Relaxed structures: P-1 In4Sn3O12(001) on Fm-3m Na2S(111)

2 cells of In4Sn3O12(001) on 4 of Na2S(111), with [110] along [1-21]; the film is strained by −1.3% and −3.6% in the plane and +3.1% along its normal. The learned potential PET-MAD placed the film on the substrate, for up to three pairs of terminations. DFT then relaxed up to 6 Å on each side of the interface, with the rest of the substrate held and the rest of the film rigid, and the same atoms of each slab alone.

The strained slab of P-1 In4Sn3O12(001) alone (32 In, 96 O and 24 Sn atoms), relaxed in r2SCAN+rVV10:
152
Lattice="0 7.9313 0 -9.1583 0 0 0 0 38.4" pbc="T T F"
O -2.116 3.597 7.161
O -6.696 7.562 7.161
O -5.897 2.461 7.325
O -1.318 6.426 7.325
In -3.986 3.162 7.516
In -8.565 7.127 7.516
O -0.696 1.042 8.02
O -5.274 5.008 8.02
Sn -6.885 3.848 8.354
Sn -2.306 7.814 8.354
O -3.877 1.049 8.507
O -8.456 5.014 8.507
In -6.041 0.657 8.794
In -1.461 4.623 8.794
O -7.489 2.238 9.391
O -2.91 6.205 9.391
O -3.659 3.617 9.649
O -8.239 7.583 9.649
Sn -0.041 1.381 9.938
Sn -4.62 5.347 9.938
O -1.067 3.059 10.322
O -5.646 7.025 10.322
O -1.839 0.452 10.393
O -6.418 4.418 10.394
In -3.36 1.921 10.744
In -7.939 5.886 10.744
O -5.428 1.509 10.971
O -0.849 5.474 10.971
In -6.729 2.86 11.843
In -2.15 6.825 11.843
O -8.597 1.72 11.916
O -4.017 5.685 11.916
Sn -0.859 3.76 12.291
Sn -5.438 7.726 12.29
O -3.547 0.418 12.485
O -2.803 3.057 12.457
O -8.126 4.384 12.485
O -7.382 7.023 12.457
O -5.668 3.907 13.442
O -1.089 7.873 13.442
O -6.423 1.282 13.508
O -1.844 5.248 13.508
Sn -8.365 0.566 13.627
Sn -3.786 4.531 13.627
In -2.493 1.433 14.1
O -0.709 2.654 14.084
In -7.072 5.399 14.1
O -5.288 6.619 14.084
O -3.819 2.783 14.934
O -8.399 6.749 14.934
In -5.949 2.424 15.253
In -1.37 6.389 15.253
O -7.471 3.892 15.489
O -2.892 7.857 15.489
O -8.183 1.296 15.594
O -3.604 5.261 15.594
Sn -0.023 2.995 16.055
Sn -4.602 6.961 16.055
O -5.708 0.674 16.445
O -1.129 4.64 16.445
O -1.689 2.026 16.748
O -6.268 5.992 16.748
In -3.204 3.57 16.885
In -7.783 7.535 16.885
O -5.338 3.248 17.223
O -0.759 7.214 17.223
O -8.417 3.348 17.975
O -3.838 7.313 17.975
Sn -2.091 0.52 18.092
Sn -6.67 4.486 18.092
In -5.409 1.348 18.531
In -0.83 5.314 18.531
O -7.36 0.535 18.727
O -2.781 4.501 18.727
O -3.465 1.95 18.768
O -8.044 5.916 18.768
O -1.135 1.577 19.625
O -5.714 5.542 19.625
O -6.4 2.991 19.664
O -1.821 6.956 19.664
In -8.348 2.178 19.863
In -3.768 6.143 19.863
Sn -2.507 3.007 20.298
Sn -7.086 6.973 20.298
O -5.341 0.179 20.42
O -0.762 4.145 20.42
O -8.42 0.276 21.17
O -3.841 4.242 21.17
In -5.975 3.924 21.504
In -1.396 7.89 21.504
O -2.909 1.505 21.649
O -7.488 5.471 21.649
O -8.052 2.852 21.95
O -3.472 6.818 21.95
Sn -4.575 0.533 22.339
Sn -9.154 4.499 22.339
O -5.575 2.235 22.794
O -0.996 6.201 22.794
O -1.703 3.601 22.909
O -6.282 7.567 22.909
In -7.806 1.1 23.139
In -3.227 5.065 23.139
O -0.777 0.734 23.457
O -5.356 4.7 23.457
O -3.891 0.872 24.316
In -2.102 2.088 24.29
O -8.47 4.838 24.316
In -6.681 6.054 24.29
Sn -5.385 2.951 24.767
Sn -0.806 6.917 24.767
O -7.33 2.243 24.881
O -2.751 6.208 24.881
O -3.505 3.581 24.95
O -8.084 7.547 24.95
O -1.04 3.081 25.898
O -5.62 7.046 25.898
O -1.796 0.456 25.964
O -6.375 4.421 25.964
Sn -8.313 3.719 26.105
Sn -3.734 7.685 26.105
In -7.02 0.65 26.541
O -5.163 1.79 26.486
In -2.441 4.616 26.541
O -0.584 5.755 26.486
O -8.319 2.001 27.426
O -3.739 5.967 27.426
In -1.226 1.6 27.655
In -5.805 5.565 27.655
O -2.745 3.067 28.006
O -7.325 7.033 28.006
O -3.533 0.454 28.087
O -8.112 4.42 28.087
Sn -4.551 2.14 28.458
Sn -9.13 6.106 28.458
O -5.522 3.866 28.761
O -0.943 7.831 28.761
O -6.262 1.289 29.028
O -1.683 5.255 29.028
In -7.702 2.868 29.606
In -3.123 6.833 29.606
O -0.706 2.464 29.885
O -5.285 6.429 29.885
Sn -2.276 3.639 30.059
Sn -6.855 7.605 30.059
O -3.891 2.478 30.386
O -8.47 6.444 30.386
In -0.6 0.365 30.886
In -5.179 4.331 30.886
O -7.85 1.064 31.09
O -3.27 5.029 31.09
O -7.051 3.894 31.252
O -2.471 7.86 31.252
